Relaxed crystal structures

SrAg2Ge2 (I4/mmm), relaxed in PBE:
{"group": "I4/mmm", "cell": {"a": 4.513, "c": 10.847}, "sites": [["Sr", "2a", 0, 0, 0], ["Ag", "4d", 0, 0.5, 0.25], ["Ge", "4e", 0, 0, 0.3853]]}

BaAg2As2 (I4/mmm), relaxed in PBE:
{"group": "I4/mmm", "cell": {"a": 4.584, "c": 11.41}, "sites": [["Ba", "2a", 0, 0, 0], ["Ag", "4d", 0, 0.5, 0.25], ["As", "4e", 0, 0, 0.3843]]}

BaAg2Al2 (I4/mmm), relaxed in PBE:
{"group": "I4/mmm", "cell": {"a": 4.524, "c": 11.877}, "sites": [["Ba", "2a", 0, 0, 0], ["Al", "4d", 0, 0.5, 0.25], ["Ag", "4e", 0, 0, 0.3702]]}

BaAg2Si2 (I4/mmm), relaxed in PBE:
{"group": "I4/mmm", "cell": {"a": 4.586, "c": 10.45}, "sites": [["Ba", "2a", 0, 0, 0], ["Ag", "4d", 0, 0.5, 0.25], ["Si", "4e", 0, 0, 0.3855]]}

La2Ru2Ag (I4/mmm), relaxed in PBE:
{"group": "I4/mmm", "cell": {"a": 3.896, "c": 16.379}, "sites": [["Ag", "2a", 0, 0, 0], ["Ru", "4d", 0, 0.5, 0.25], ["La", "4e", 0, 0, 0.376]]}

La2Cu2Ag (I4/mmm), relaxed in PBE:
{"group": "I4/mmm", "cell": {"a": 3.602, "c": 18.272}, "sites": [["Ag", "2a", 0, 0, 0], ["Cu", "4d", 0, 0.5, 0.25], ["La", "4e", 0, 0, 0.3859]]}

BaPt2Ag2 (I4/mmm), relaxed in PBE:
{"group": "I4/mmm", "cell": {"a": 4.355, "c": 12.128}, "sites": [["Ba", "2a", 0, 0, 0], ["Ag", "4d", 0, 0.5, 0.25], ["Pt", "4e", 0, 0, 0.3948]]}

KAg2Si2 (I4/mmm), relaxed in PBE:
{"group": "I4/mmm", "cell": {"a": 4.644, "c": 9.868}, "sites": [["K", "2a", 0, 0, 0], ["Ag", "4d", 0, 0.5, 0.25], ["Si", "4e", 0, 0, 0.3819]]}

BaAg2Al2 (I4/mmm), relaxed in PBE:
{"group": "I4/mmm", "cell": {"a": 4.899, "c": 10.136}, "sites": [["Ba", "2a", 0, 0, 0], ["Ag", "4d", 0, 0.5, 0.25], ["Al", "4e", 0, 0, 0.3673]]}

LaAg2Si2 (I4/mmm), relaxed in PBE:
{"group": "I4/mmm", "cell": {"a": 4.319, "c": 10.69}, "sites": [["La", "2a", 0, 0, 0], ["Ag", "4d", 0, 0.5, 0.25], ["Si", "4e", 0, 0, 0.39]]}
